Relaxed surfaces of Bi3Rh3O11 (P-3m1)

Miller indices refer to the conventional cell with roughly a = 7.3 Å, c = 17.9 Å. A slab's termination, or an adsorbate's site, needn't be the most stable one. Unless it was free, the lattice is the bulk crystal's, which may come from another functional.

A (0001) slab (12 Bi, 44 O and 12 Rh atoms), relaxed in r2SCAN with the first 30 atoms held:
68
Lattice="7.3101 0 0 -3.655 6.3307 0 0 0 30.8566" pbc="T T F"
O 0 1.738 11.624
O -2.15 5.462 11.624
O 2.15 5.462 11.624
O 2.148 1.24 13.149
O 5.162 1.24 13.149
O 3.655 3.851 13.149
O 0 4.22 13.298
Bi 0 2.063 14.171
Rh 3.655 2.11 14.185
Bi -1.869 5.299 14.171
Bi 1.869 5.299 14.171
O 0 4.22 14.86
O 0 0 14.955
O 3.655 0.423 15.192
O 2.194 2.954 15.192
O 5.116 2.954 15.192
O 0 2.444 16.722
O -1.538 5.109 16.722
O 1.538 5.109 16.722
Bi 0 0 17.159
Rh 3.655 0 17.159
Rh -1.828 3.165 17.159
Rh 1.828 3.165 17.159
O 2.117 1.222 17.597
O 5.193 1.222 17.597
O 3.655 3.887 17.597
O -1.461 3.377 19.127
O 1.461 3.377 19.127
O 0 5.908 19.127
O 0 0 19.364
O 0 1.741 7.337
O -2.147 5.46 7.337
O 2.147 5.46 7.337
O 3.655 2.11 7.406
Rh 0 0 8.23
Bi 3.655 0.06 8.209
Bi 1.879 3.135 8.209
Bi 5.431 3.135 8.209
O 0 4.22 8.986
O 1.529 0.883 9.233
O 5.781 0.883 9.233
O 3.655 4.565 9.233
O 3.655 0.37 10.645
O 2.148 2.98 10.645
O 5.162 2.98 10.645
Bi 0 4.22 11.069
Rh 1.821 1.052 11.171
Rh 5.489 1.052 11.171
Rh 3.655 4.228 11.171
O 3.655 2.11 19.263
Bi 1.949 1.125 20.089
Bi 5.361 1.125 20.089
Bi 3.655 4.08 20.089
Rh 0 4.22 20.175
O 0 2.479 21.155
O -1.509 5.091 21.155
O 1.509 5.091 21.155
O 3.655 2.11 21.569
O 1.493 0.862 22.93
O 5.817 0.862 22.93
O 3.655 4.607 22.93
Rh 0 2.165 23.027
Rh -1.78 5.248 23.027
Rh 1.78 5.248 23.027
O -1.446 3.386 23.471
O 1.446 3.386 23.471
O 0 5.89 23.471
Bi 3.655 2.11 23.561

A (0001) slab (12 Bi, 44 O and 12 Rh atoms), relaxed in r2SCAN with the first 38 atoms held:
68
Lattice="7.3101 0 0 -3.655 6.3307 0 0 0 33.1063" pbc="T T F"
O -1.461 3.377 12.171
O 1.461 3.377 12.171
O 0 5.908 12.171
O 0 0 12.409
O 3.655 2.11 12.503
Bi 1.786 1.031 13.193
Bi 5.524 1.031 13.193
Rh 0 4.22 13.178
Bi 3.655 4.268 13.193
O 3.655 2.11 14.065
O 0 2.48 14.215
O -1.507 5.091 14.215
O 1.507 5.091 14.215
O 1.505 0.869 15.739
O 5.805 0.869 15.739
O 3.655 4.593 15.739
Rh 0 2.103 16.191
Rh -1.834 5.279 16.191
Rh 1.834 5.279 16.191
Bi 3.655 2.11 16.251
O -1.513 3.347 16.671
O 1.513 3.347 16.671
O 0 5.968 16.671
O 0 1.744 18.152
O -2.145 5.459 18.152
O 2.145 5.459 18.152
O 3.655 2.11 18.385
Rh 0 0 19.143
Bi 3.655 0 19.143
Bi -1.828 3.165 19.143
Bi 1.828 3.165 19.143
O 0 4.22 19.901
O 1.51 0.872 20.134
O 5.8 0.872 20.134
O 3.655 4.587 20.134
O 3.655 0.363 21.614
O 2.142 2.984 21.614
O 5.168 2.984 21.614
Rh 3.655 2.11 7.917
O 3.655 0.386 8.391
O 2.161 2.973 8.391
O 5.149 2.973 8.391
O 0 2.475 9.966
O -1.511 5.093 9.966
O 1.511 5.093 9.966
Bi 0 0 10.058
Rh -1.784 3.191 10.274
Rh 1.784 3.191 10.274
Rh 0 6.28 10.274
O 2.088 1.206 10.648
O 5.222 1.206 10.648
O 3.655 3.919 10.648
Rh 1.815 1.048 22.066
Rh 5.495 1.048 22.066
Bi 0 4.22 22.076
Rh 3.655 4.235 22.066
O 0 1.756 22.49
O -2.135 5.453 22.49
O 2.135 5.453 22.49
O 1.929 1.114 24.094
O 5.381 1.114 24.094
O 3.655 4.103 24.094
O 0 4.22 24.415
Bi 0 1.902 24.892
Bi -2.008 5.38 24.892
Bi 2.008 5.38 24.892
O 0 4.22 25.926
O 0 0 26.004

A (10-10) slab (24 Bi, 88 O and 24 Rh atoms), relaxed in r2SCAN with the first 68 atoms held:
136
Lattice="7.3101 0 0 0 17.877 0 0 0 29.1788" pbc="T T F"
O 3.655 14.474 11.448
O 3.655 0.991 11.454
O 0 0.758 11.82
Bi 0 2.891 11.82
Rh 3.655 2.952 11.813
O 0 5.077 11.82
O 0 6.639 11.82
Rh 0 11.913 11.82
Bi 3.655 11.927 11.773
O 3.655 4.928 12.19
O 3.655 9.376 12.154
O 1.461 10.906 12.664
O 5.849 10.906 12.664
O 1.513 15.406 12.694
O 5.797 15.406 12.694
Bi 1.828 0 12.876
Bi 5.483 0 12.876
Rh 1.828 8.938 12.876
Rh 5.483 8.938 12.876
O 2.142 2.471 13.057
O 5.168 2.471 13.057
O 2.194 6.971 13.087
O 5.116 6.971 13.087
O 0 8.501 13.597
O 0 12.949 13.561
Rh 3.655 5.964 13.931
O 3.655 11.238 13.931
O 3.655 12.8 13.931
Rh 0 14.925 13.938
Bi 3.655 14.986 13.931
O 3.655 17.119 13.931
Bi 0 5.95 13.978
O 0 3.403 14.303
O 0 16.886 14.297
O 2.148 4.928 14.801
O 5.162 4.928 14.801
O 2.117 9.376 14.819
O 5.193 9.376 14.819
Rh 1.821 2.952 14.989
Rh 5.489 2.952 14.989
Bi 1.786 11.927 15.009
Bi 5.524 11.927 15.009
O 1.51 0.991 15.169
O 5.8 0.991 15.169
O 1.505 14.474 15.172
O 5.805 14.474 15.172
O 3.655 6.971 15.618
O 3.655 2.471 15.678
Rh 0 0 16.041
Bi 3.655 0 16.041
O 0 6.734 16.041
Bi 0 8.938 16.041
Rh 3.655 8.938 16.041
O 0 11.143 16.041
O 3.655 15.406 16.404
O 3.655 10.906 16.464
O 1.505 3.403 16.91
O 5.805 3.403 16.91
O 1.51 16.886 16.913
O 5.8 16.886 16.913
Bi 1.786 5.95 17.072
Bi 5.524 5.95 17.072
Rh 1.821 14.925 17.092
Rh 5.489 14.925 17.092
O 2.117 8.501 17.263
O 5.193 8.501 17.263
O 2.148 12.949 17.281
O 5.162 12.949 17.281
O 0 12.528 7.527
O 3.655 12.972 7.517
Bi 3.655 5.281 7.642
O 3.655 3.149 8.136
Rh 3.655 14.86 8.062
O 3.655 16.698 8.124
O 1.513 9.811 8.548
O 5.797 9.811 8.548
O 1.758 4.86 8.597
O 5.552 4.86 8.597
Bi 1.733 12.097 8.62
Bi 5.578 12.097 8.62
O 2.125 0.944 8.939
O 5.185 0.944 8.939
Rh 1.871 2.834 8.903
Rh 5.439 2.834 8.903
O 2.072 14.494 8.942
O 5.238 14.494 8.942
O 3.655 6.655 9.379
O 0 2.445 9.538
Rh 0 9.321 9.687
O 3.655 11.22 9.732
Bi 0 17.641 9.663
Rh 3.655 17.847 9.72
Bi 3.655 9.063 9.819
O 0 11.139 10.078
O 0 15.499 10.304
O 2.126 16.878 10.628
O 5.185 16.878 10.628
O 2.14 3.445 10.682
O 5.17 3.445 10.682
Bi 1.97 5.917 10.727
Bi 5.34 5.917 10.727
Rh 1.817 14.912 10.826
Rh 5.493 14.912 10.826
O 1.508 8.584 10.876
O 5.802 8.584 10.876
O 1.508 12.951 10.969
O 5.803 12.951 10.969
O 0 14.392 17.725
O 0 0.911 17.815
O 3.655 0.818 18.034
Bi 3.655 2.955 18.146
Rh 3.655 11.882 18.072
Rh 0 2.874 18.17
O 0 4.989 18.426
O 3.655 5.589 18.357
Bi 0 11.874 18.41
O 0 9.483 18.616
O 2.21 10.913 18.945
O 5.1 10.913 18.945
O 1.945 15.416 19.003
O 5.365 15.416 19.003
Rh 1.924 9.017 19.073
Rh 5.386 9.017 19.073
O 1.443 7.021 19.207
O 5.867 7.021 19.207
Bi 1.718 17.875 19.168
Bi 5.592 17.875 19.168
O 1.548 2.354 19.253
O 5.762 2.354 19.253
O 3.655 4.794 19.505
O 3.655 8.585 19.682
Rh 0 6.186 20.025
Bi 0 14.897 20.014
O 0 12.779 20.226
O 0 17.379 20.301
O 0 5.789 21.643

A (10-12) slab (24 Bi, 88 O and 24 Rh atoms), relaxed in r2SCAN with the first 53 atoms held:
136
Lattice="7.3101 0 0 0 21.9066 0 0 0 24.637" pbc="T T F"
O 3.655 15.19 10.375
O 0 14.788 10.539
O 2.148 9.851 10.699
O 5.162 9.851 10.699
Bi 0 8.541 10.779
Rh 3.655 8.502 10.81
Bi 0 19.388 10.762
Rh 3.655 19.441 10.791
O 2.194 7.192 10.916
O 5.116 7.192 10.916
O 0 2.274 11.053
O 3.655 1.836 11.261
O 3.655 12.362 11.403
O 2.142 18.33 11.528
O 5.168 18.33 11.528
Bi 1.869 0.6 11.649
Bi 5.441 0.6 11.649
Rh 1.821 11.572 11.687
Rh 5.489 11.572 11.687
O 1.538 4.699 11.791
O 5.772 4.699 11.791
O 0 10.807 11.986
O 0 21.171 12.025
O 0 6.731 12.142
O 3.655 20.835 12.241
O 1.51 15.901 12.396
O 5.8 15.901 12.396
Rh 0 3.635 12.535
Bi 3.655 3.635 12.535
Rh 0 14.589 12.535
Bi 3.655 14.589 12.535
O 1.51 13.276 12.674
O 5.8 13.276 12.674
O 3.655 8.342 12.829
O 0 0.539 12.928
O 0 8.006 13.044
O 0 18.37 13.084
O 1.538 2.572 13.279
O 5.772 2.572 13.279
Bi 1.869 6.67 13.421
Bi 5.441 6.67 13.421
Rh 1.821 17.605 13.383
Rh 5.489 17.605 13.383
O 2.142 10.847 13.542
O 5.168 10.847 13.542
O 3.655 16.815 13.667
O 3.655 5.435 13.809
O 0 4.996 14.017
O 2.194 0.078 14.154
O 5.116 0.078 14.154
Rh 3.655 9.736 14.279
Bi 0 20.636 14.291
Rh 3.655 20.676 14.26
O 3.655 4.854 7.285
Bi 0 18.608 7.278
Bi 0 6.991 7.385
O 2.184 19.63 7.379
O 5.126 19.63 7.379
O 2.162 17.064 7.624
O 5.148 17.064 7.624
Rh 3.655 18.323 7.633
O 3.655 11.506 7.815
O 0 11.779 7.853
O 3.655 0.051 7.99
Rh 3.655 6.642 7.972
O 1.807 6.391 8.227
O 5.503 6.391 8.227
Bi 1.784 10.491 8.389
Bi 5.526 10.491 8.389
Rh 1.934 21.289 8.355
Rh 5.376 21.289 8.355
O 0 8.795 8.465
O 1.506 14.415 8.476
O 5.804 14.415 8.476
O 0 20.503 8.455
Bi 3.655 3.178 8.619
O 3.655 8.387 8.799
O 1.417 3.768 9.025
O 5.893 3.768 9.025
Bi 3.655 13.312 9.103
Rh 0 2.432 9.216
Rh 0 13.373 9.166
O 1.467 1.078 9.284
O 5.843 1.078 9.284
O 0 17.779 9.259
O 3.655 18.026 9.465
O 0 6.236 9.724
Bi 1.803 16.278 9.651
Bi 5.508 16.278 9.651
O 1.536 12.216 9.837
O 5.774 12.216 9.837
Rh 1.748 5.469 10.004
Rh 5.562 5.469 10.004
O 2.131 20.536 10.105
O 5.179 20.536 10.105
O 3.655 4.656 10.217
O 2.124 19.323 14.361
O 5.186 19.323 14.361
Bi 0 9.824 14.495
O 0 14.373 14.475
O 3.655 13.903 14.609
O 3.655 2.608 14.809
O 2.128 8.658 14.968
O 5.182 8.658 14.968
Rh 1.79 1.797 15.077
Rh 5.52 1.797 15.077
Bi 1.806 12.764 15.087
Bi 5.504 12.764 15.087
O 1.533 16.944 15.232
O 5.777 16.944 15.232
O 0 1.071 15.387
O 3.655 11.172 15.65
O 0 11.508 15.723
O 1.59 6.084 15.816
O 5.72 6.084 15.816
Rh 0 4.787 15.881
Rh 0 15.757 15.942
O 1.506 3.527 15.98
O 5.804 3.527 15.98
Bi 3.655 15.831 15.973
Bi 3.655 4.41 16.072
O 3.655 20.228 16.176
O 0 19.996 16.328
O 0 8.419 16.47
O 1.52 14.669 16.536
O 5.79 14.669 16.536
Bi 1.847 18.762 16.645
Bi 5.463 18.762 16.645
Rh 1.873 7.789 16.653
Rh 5.438 7.789 16.653
O 2.489 1.123 16.846
O 4.821 1.123 16.846
O 3.655 7.53 17.247
O 3.655 1.772 17.254
O 0 17.128 17.259
O 3.655 17.531 17.258
